Relaxed structures from a DFT study of W on Au's site at the top of the slip by 1/6[11-2] on (111) in Au (Fm-3m)

They can include metastable forms and reference structures, such as a clean host or a free molecule. Learned potentials proposed many of the starting structures, and made any amorphous part.

A guest at one site (Au107W, net moment 2 μB), relaxed in r2SCAN with the slip held:
108
Lattice="8.7494 -5.0515 0 0 10.1029 0 0.802 0.4631 21.5242" pbc="T T T"
Au 5.831 -1.684 1.138
Au 8.749 -1.685 1.143
Au 1.458 0.842 1.147
Au 4.374 0.842 1.143
Au 7.293 0.843 1.133
Au 2.916 3.367 1.143
Au 5.835 3.369 1.144
Au 8.748 3.371 1.149
Au 1.457 5.891 1.138
Au 4.376 5.894 1.133
Au 7.294 5.891 1.149
Au 2.915 8.419 1.143
Au 8.75 -3.368 3.532
Au 4.366 -0.838 3.534
Au 7.288 -0.841 3.514
Au 2.92 1.686 3.529
Au 5.838 1.682 3.516
Au 8.746 1.682 3.518
Au 1.458 4.2 3.534
Au 4.376 4.215 3.516
Au 7.301 4.215 3.548
Au 2.916 6.732 3.514
Au 5.829 6.733 3.518
Au 1.458 9.261 3.532
Au 7.255 -2.509 5.884
Au 2.898 0.016 5.934
Au 5.821 0.012 5.911
Au 8.741 -0.015 5.906
Au 1.463 2.502 5.934
Au 4.412 2.548 5.884
Au 7.305 2.528 5.916
Au 2.92 5.035 5.911
Au 5.842 5.062 5.916
Au 1.455 7.537 5.884
Au 4.357 7.577 5.906
Au 8.775 5.067 5.952
Au 5.828 -1.681 8.294
Au 8.765 -1.718 8.275
W 1.463 0.845 8.274
Au 4.322 0.841 8.305
Au 7.288 0.848 8.292
Au 2.889 3.322 8.305
Au 5.83 3.366 8.299
Au 8.785 3.408 8.306
Au 1.458 5.888 8.294
Au 4.378 5.888 8.292
Au 7.344 5.905 8.306
Au 2.894 8.45 8.275
Au 2.237 -0.359 10.682
Au 8.102 -0.386 10.733
Au 0.808 2.117 10.682
Au 6.641 2.142 10.748
Au 5.175 4.68 10.748
Au 3.716 7.21 10.733
Au 6.624 -2.9 10.752
Au 5.187 -0.382 10.757
Au 3.733 2.156 10.76
Au 2.263 4.683 10.757
Au 8.084 4.667 10.762
Au 0.801 7.187 10.752
Au 5.178 -2.067 13.139
Au 8.103 -2.06 13.122
Au 0.81 0.467 13.125
Au 3.714 0.453 13.127
Au 6.635 0.461 13.137
Au 2.249 2.99 13.127
Au 5.168 2.984 13.133
Au 8.094 2.989 13.141
Au 0.799 5.518 13.139
Au 3.717 5.516 13.137
Au 6.635 5.515 13.141
Au 2.267 8.048 13.122
Au 8.096 -3.747 15.512
Au 3.718 -1.221 15.517
Au 6.634 -1.222 15.519
Au 2.263 1.307 15.511
Au 5.178 1.305 15.517
Au 8.092 1.304 15.522
Au 0.801 3.83 15.517
Au 3.719 3.832 15.517
Au 6.631 3.829 15.514
Au 2.259 6.356 15.519
Au 5.175 6.356 15.522
Au 0.803 8.885 15.512
Au 6.636 -2.904 17.899
Au 2.261 -0.377 17.895
Au 5.174 -0.377 17.901
Au 8.091 -0.381 17.902
Au 0.804 2.146 17.895
Au 3.718 2.147 17.898
Au 6.636 2.149 17.903
Au 2.26 4.669 17.901
Au 5.179 4.672 17.903
Au 8.094 4.673 17.894
Au 0.803 7.199 17.899
Au 3.716 7.198 17.902
Au 5.177 -2.061 20.28
Au 8.096 -2.067 20.282
Au 0.801 0.463 20.283
Au 3.716 0.464 20.287
Au 6.634 0.462 20.282
Au 2.26 2.986 20.287
Au 5.176 2.988 20.283
Au 8.093 2.992 20.284
Au 0.804 5.514 20.28
Au 3.718 5.514 20.282
Au 6.638 5.513 20.284
Au 2.258 8.045 20.282

A guest at one site (Au107W, net moment 1.8 μB), relaxed in r2SCAN with the slip held:
108
Lattice="8.7494 -5.0515 0 0 10.1029 0 0.802 0.4631 21.5242" pbc="T T T"
Au 5.835 -1.69 1.131
Au 8.744 -1.684 1.132
Au 8.757 3.369 1.133
Au 1.454 5.898 1.131
Au 7.296 5.899 1.133
Au 2.914 8.415 1.132
Au 1.469 0.848 1.162
Au 4.375 0.841 1.156
Au 7.28 0.848 1.158
Au 2.916 3.368 1.156
Au 5.832 3.367 1.153
Au 4.374 5.881 1.158
Au 8.763 -3.351 3.531
Au 4.375 -0.89 3.497
Au 7.269 -0.84 3.528
Au 8.735 1.7 3.528
Au 1.416 4.234 3.497
Au 7.333 4.234 3.495
Au 2.907 6.716 3.528
Au 5.84 6.715 3.528
Au 1.48 9.264 3.531
Au 2.942 1.699 3.569
Au 5.81 1.699 3.565
Au 4.376 4.182 3.565
Au 7.291 -2.524 5.903
Au 2.937 0.038 5.907
Au 5.81 0.04 5.903
Au 8.75 -0.001 5.902
Au 1.502 2.525 5.907
W 4.373 2.525 5.901
Au 7.248 2.526 5.902
Au 2.939 5.012 5.903
Au 5.812 5.014 5.902
Au 8.749 5.051 5.904
Au 1.46 7.576 5.903
Au 4.374 7.578 5.902
Au 4.374 0.875 8.249
Au 2.945 3.351 8.249
Au 5.804 3.351 8.245
Au 5.846 -1.661 8.281
Au 8.771 -1.698 8.289
Au 1.403 0.81 8.321
Au 7.337 0.815 8.317
Au 8.731 3.345 8.284
Au 1.484 5.893 8.281
Au 4.374 5.947 8.317
Au 7.262 5.889 8.284
Au 2.915 8.445 8.289
Au 6.626 -2.902 10.742
Au 5.172 -0.367 10.727
Au 3.718 2.146 10.733
Au 6.64 2.157 10.733
Au 2.268 4.663 10.727
Au 5.188 4.672 10.733
Au 8.094 4.673 10.735
Au 0.8 7.189 10.742
Au 2.262 -0.382 10.758
Au 8.094 -0.392 10.758
Au 0.801 2.15 10.758
Au 3.708 7.206 10.758
Au 5.177 -2.062 13.139
Au 8.088 -2.064 13.146
Au 0.796 0.459 13.134
Au 3.722 0.466 13.131
Au 6.635 0.463 13.127
Au 2.265 2.99 13.131
Au 5.18 2.991 13.125
Au 8.096 2.987 13.135
Au 0.803 5.514 13.139
Au 3.719 5.515 13.127
Au 6.635 5.517 13.135
Au 2.256 8.037 13.146
Au 8.095 -3.747 15.524
Au 3.72 -1.22 15.515
Au 6.631 -1.219 15.523
Au 2.261 1.305 15.511
Au 5.178 1.308 15.512
Au 8.088 1.307 15.521
Au 0.803 3.831 15.515
Au 3.722 3.831 15.512
Au 6.634 3.83 15.512
Au 2.26 6.353 15.523
Au 5.176 6.351 15.521
Au 0.803 8.884 15.524
Au 6.633 -2.906 17.901
Au 2.262 -0.375 17.902
Au 5.175 -0.374 17.901
Au 8.094 -0.377 17.898
Au 0.806 2.146 17.902
Au 3.717 2.146 17.898
Au 6.633 2.149 17.907
Au 2.263 4.669 17.901
Au 5.178 4.67 17.907
Au 8.09 4.671 17.901
Au 0.8 7.198 17.901
Au 3.72 7.198 17.898
Au 5.176 -2.066 20.281
Au 8.094 -2.063 20.273
Au 0.804 0.464 20.283
Au 3.72 0.467 20.291
Au 6.634 0.464 20.287
Au 2.265 2.988 20.291
Au 5.175 2.988 20.29
Au 8.091 2.989 20.291
Au 0.799 5.515 20.281
Au 3.719 5.513 20.287
Au 6.634 5.513 20.291
Au 2.261 8.041 20.273

A guest at one site (Au107W, net moment 1.7 μB), relaxed in r2SCAN with the slip held:
108
Lattice="8.7494 -5.0515 0 0 10.1029 0 0.802 0.4631 21.5242" pbc="T T T"
Au 5.812 -1.682 1.147
Au 8.708 -1.66 1.116
Au 7.278 0.858 1.147
Au 5.874 3.391 1.113
Au 8.77 3.371 1.149
Au 1.449 5.874 1.147
Au 4.382 5.874 1.147
Au 7.305 5.91 1.149
Au 2.916 8.371 1.116
Au 1.485 0.857 1.186
Au 4.351 0.856 1.184
Au 2.917 3.34 1.184
Au 8.793 -3.369 3.522
Au 4.352 -0.803 3.521
Au 7.291 -0.842 3.52
W 2.917 1.684 3.522
Au 5.789 1.684 3.52
Au 8.75 1.684 3.521
Au 1.48 4.171 3.521
Au 4.353 4.171 3.52
Au 7.291 4.21 3.522
Au 2.916 6.735 3.52
Au 5.833 6.736 3.521
Au 1.479 9.3 3.522
Au 7.305 -2.542 5.896
Au 2.916 0.029 5.858
Au 5.874 -0.025 5.927
Au 8.771 -0.002 5.895
Au 1.483 2.511 5.858
Au 4.35 2.511 5.857
Au 7.278 2.509 5.893
Au 5.812 5.049 5.893
Au 8.708 5.028 5.931
Au 2.915 5.1 5.927
Au 1.451 7.597 5.896
Au 4.384 7.597 5.895
Au 5.839 -1.689 8.303
Au 8.762 -1.69 8.271
Au 1.459 0.842 8.279
Au 4.374 0.841 8.278
Au 7.296 0.84 8.298
Au 2.916 3.368 8.278
Au 5.821 3.361 8.269
Au 8.744 3.362 8.303
Au 1.457 5.901 8.303
Au 4.375 5.899 8.298
Au 7.284 5.892 8.303
Au 2.918 8.433 8.271
Au 2.259 -0.378 10.737
Au 5.179 -0.374 10.746
Au 8.095 -0.382 10.743
Au 0.802 2.145 10.737
Au 3.719 2.147 10.736
Au 6.637 2.15 10.74
Au 2.265 4.672 10.746
Au 5.18 4.673 10.74
Au 3.716 7.202 10.743
Au 6.631 -2.906 10.756
Au 8.09 4.671 10.752
Au 0.799 7.195 10.756
Au 5.173 -2.062 13.141
Au 8.095 -2.061 13.132
Au 0.802 0.463 13.131
Au 3.72 0.466 13.131
Au 6.631 0.465 13.138
Au 2.263 2.988 13.131
Au 5.177 2.989 13.129
Au 8.094 2.99 13.144
Au 0.801 5.511 13.141
Au 3.719 5.51 13.138
Au 6.636 5.514 13.144
Au 2.262 8.041 13.132
Au 8.097 -3.747 15.52
Au 3.717 -1.216 15.519
Au 6.636 -1.219 15.517
Au 2.259 1.304 15.516
Au 5.175 1.307 15.526
Au 8.091 1.304 15.519
Au 0.805 3.827 15.519
Au 3.719 3.828 15.526
Au 6.631 3.829 15.52
Au 2.262 6.357 15.517
Au 5.175 6.355 15.519
Au 0.804 8.886 15.52
Au 6.636 -2.905 17.892
Au 2.262 -0.375 17.91
Au 5.176 -0.378 17.905
Au 8.091 -0.378 17.899
Au 0.806 2.146 17.91
Au 3.717 2.146 17.908
Au 6.633 2.147 17.909
Au 2.26 4.671 17.905
Au 5.176 4.671 17.909
Au 8.095 4.674 17.9
Au 0.802 7.199 17.892
Au 3.718 7.196 17.899
Au 5.178 -2.069 20.274
Au 8.088 -2.062 20.275
Au 0.813 0.469 20.304
Au 3.72 0.463 20.299
Au 6.624 0.469 20.301
Au 2.261 2.99 20.299
Au 5.176 2.988 20.296
Au 8.1 2.99 20.276
Au 0.798 5.519 20.274
Au 3.718 5.502 20.301
Au 6.639 5.52 20.276
Au 2.258 8.035 20.275

A guest at one site (Au107W, net moment 1.7 μB), relaxed in r2SCAN with the slip held:
108
Lattice="8.7494 -5.0515 0 0 10.1029 0 0.802 0.4631 21.5242" pbc="T T T"
Au 5.833 -1.684 1.14
Au 8.772 -1.722 1.14
W 1.458 0.842 1.14
Au 4.33 0.842 1.139
Au 7.291 0.842 1.14
Au 2.895 3.329 1.139
Au 5.833 3.368 1.139
Au 8.771 3.406 1.14
Au 1.458 5.893 1.14
Au 4.374 5.894 1.14
Au 7.336 5.893 1.14
Au 2.894 8.458 1.14
Au 8.773 -3.382 3.476
Au 4.416 -0.866 3.545
Au 7.312 -0.844 3.514
Au 2.89 1.668 3.476
Au 5.82 1.668 3.511
Au 8.742 1.704 3.514
Au 4.354 4.206 3.511
Au 7.251 4.186 3.548
Au 1.458 4.258 3.545
Au 5.847 6.719 3.514
Au 2.925 6.754 3.514
Au 1.457 9.289 3.476
Au 7.303 -2.532 5.883
Au 2.918 -0.001 5.886
Au 5.838 0 5.911
Au 8.747 0.006 5.91
Au 1.458 2.527 5.886
Au 4.364 2.52 5.882
Au 7.287 2.52 5.91
Au 2.918 5.056 5.911
Au 5.826 5.05 5.91
Au 8.751 5.052 5.89
Au 1.458 7.59 5.883
Au 4.379 7.572 5.91
Au 5.834 -1.685 8.293
Au 8.748 -1.684 8.286
Au 1.46 0.843 8.283
Au 4.372 0.842 8.286
Au 7.29 0.843 8.302
Au 2.915 3.365 8.286
Au 5.832 3.367 8.293
Au 8.752 3.37 8.287
Au 1.457 5.895 8.293
Au 4.376 5.892 8.302
Au 7.294 5.895 8.287
Au 2.916 8.418 8.286
Au 6.636 -2.904 10.745
Au 2.259 -0.377 10.74
Au 5.174 -0.376 10.748
Au 8.095 -0.381 10.749
Au 0.804 2.145 10.74
Au 3.718 2.146 10.741
Au 2.261 4.669 10.748
Au 8.091 4.671 10.742
Au 0.804 7.199 10.745
Au 3.717 7.201 10.749
Au 6.634 2.149 10.751
Au 5.178 4.671 10.751
Au 5.177 -2.06 13.135
Au 8.096 -2.067 13.137
Au 0.8 0.462 13.135
Au 3.717 0.466 13.143
Au 6.634 0.462 13.137
Au 2.262 2.986 13.143
Au 5.173 2.987 13.139
Au 8.095 2.991 13.139
Au 0.804 5.514 13.135
Au 3.717 5.514 13.137
Au 6.638 5.514 13.139
Au 2.259 8.045 13.137
Au 8.097 -3.747 15.528
Au 3.718 -1.22 15.523
Au 6.632 -1.22 15.518
Au 2.259 1.304 15.526
Au 5.175 1.305 15.528
Au 8.094 1.305 15.51
Au 0.802 3.83 15.523
Au 3.717 3.829 15.528
Au 6.637 3.832 15.519
Au 2.26 6.354 15.518
Au 5.177 6.357 15.51
Au 0.804 8.886 15.528
Au 6.63 -2.904 17.893
Au 2.261 -0.379 17.917
Au 5.166 -0.373 17.919
Au 8.089 -0.375 17.892
Au 0.803 2.148 17.917
Au 3.717 2.146 17.915
Au 6.642 2.148 17.894
Au 2.259 4.66 17.919
Au 5.181 4.678 17.894
Au 8.104 4.679 17.922
Au 0.8 7.194 17.893
Au 3.72 7.193 17.892
Au 5.155 -2.061 20.29
Au 8.051 -2.038 20.259
Au 0.829 0.478 20.328
Au 3.695 0.478 20.328
Au 6.621 0.479 20.29
Au 2.261 2.961 20.328
Au 5.218 3.012 20.256
Au 8.114 2.992 20.292
Au 0.793 5.495 20.29
Au 3.725 5.494 20.29
Au 6.648 5.531 20.292
Au 2.26 7.992 20.259

A guest at one site (Au107W, net moment 1.7 μB), relaxed in r2SCAN with the slip held:
108
Lattice="8.7494 -5.0515 0 0 10.1029 0 0.802 0.4631 21.5242" pbc="T T T"
Au 5.854 -1.686 1.132
Au 1.432 0.827 1.094
Au 4.362 0.825 1.13
Au 7.284 0.862 1.132
Au 2.895 3.365 1.13
Au 8.749 3.396 1.095
Au 1.467 5.913 1.132
Au 4.388 5.877 1.132
Au 7.315 5.879 1.095
Au 8.749 -1.636 1.163
Au 5.792 3.344 1.166
Au 2.958 8.395 1.163
Au 8.749 -3.367 3.505
Au 4.38 -0.842 3.528
Au 7.289 -0.836 3.529
Au 2.906 1.678 3.499
Au 5.829 1.678 3.528
Au 8.75 1.697 3.502
Au 1.461 4.215 3.528
Au 4.368 4.209 3.528
Au 7.292 4.21 3.507
Au 2.921 6.731 3.529
Au 5.844 6.729 3.502
Au 1.458 9.26 3.505
Au 7.293 -2.527 5.898
Au 2.913 0.001 5.894
Au 5.832 -0.001 5.911
Au 8.749 0.003 5.903
Au 1.458 2.522 5.894
Au 4.373 2.525 5.903
Au 7.292 2.528 5.895
Au 2.915 5.051 5.911
Au 5.835 5.051 5.895
Au 8.751 5.053 5.896
Au 1.458 7.579 5.898
Au 4.377 7.576 5.903
Au 5.83 -1.687 8.294
Au 8.75 -1.688 8.293
Au 1.462 0.844 8.292
Au 4.373 0.844 8.294
Au 7.291 0.841 8.293
Au 2.918 3.365 8.294
Au 5.838 3.37 8.29
Au 8.749 3.37 8.287
Au 1.454 5.893 8.294
Au 4.373 5.894 8.293
Au 7.293 5.892 8.287
Au 2.913 8.422 8.293
Au 6.638 -2.908 10.747
Au 5.178 -0.38 10.747
Au 8.098 -0.378 10.746
Au 3.714 2.144 10.75
Au 6.634 2.149 10.746
Au 2.26 4.674 10.747
Au 5.178 4.67 10.746
Au 8.089 4.67 10.748
Au 0.801 7.203 10.747
Au 3.721 7.202 10.746
Au 2.258 -0.377 10.753
Au 0.802 2.144 10.753
Au 5.174 -2.061 13.137
Au 8.094 -2.065 13.142
Au 0.8 0.462 13.144
Au 3.716 0.463 13.145
Au 6.636 0.464 13.129
Au 2.26 2.987 13.145
Au 5.179 2.99 13.137
Au 8.094 2.992 13.146
Au 0.802 5.512 13.137
Au 3.72 5.515 13.129
Au 6.638 5.513 13.146
Au 2.259 8.042 13.142
Au 8.093 -3.746 15.535
Au 3.707 -1.215 15.537
Au 6.631 -1.216 15.511
Au 2.259 1.304 15.532
Au 5.184 1.306 15.512
Au 8.091 1.3 15.512
Au 0.801 3.818 15.537
Au 3.723 3.836 15.512
Au 6.646 3.837 15.541
Au 2.262 6.351 15.511
Au 5.171 6.357 15.512
Au 0.803 8.882 15.535
Au 6.593 -2.881 17.876
Au 2.236 -0.364 17.945
Au 5.163 -0.363 17.908
Au 8.085 -0.398 17.908
Au 0.803 2.119 17.945
Au 6.656 2.15 17.91
Au 3.759 2.17 17.874
Au 2.267 4.653 17.908
Au 5.19 4.689 17.91
Au 8.119 4.688 17.946
Au 0.802 7.15 17.876
Au 3.698 7.201 17.908
Au 5.177 -2.063 20.282
Au 8.116 -2.102 20.282
W 0.802 0.463 20.282
Au 3.674 0.464 20.281
Au 6.635 0.463 20.282
Au 2.239 2.95 20.281
Au 5.177 2.989 20.282
Au 8.115 3.027 20.283
Au 0.802 5.515 20.282
Au 3.718 5.515 20.282
Au 6.679 5.514 20.283
Au 2.238 8.079 20.282
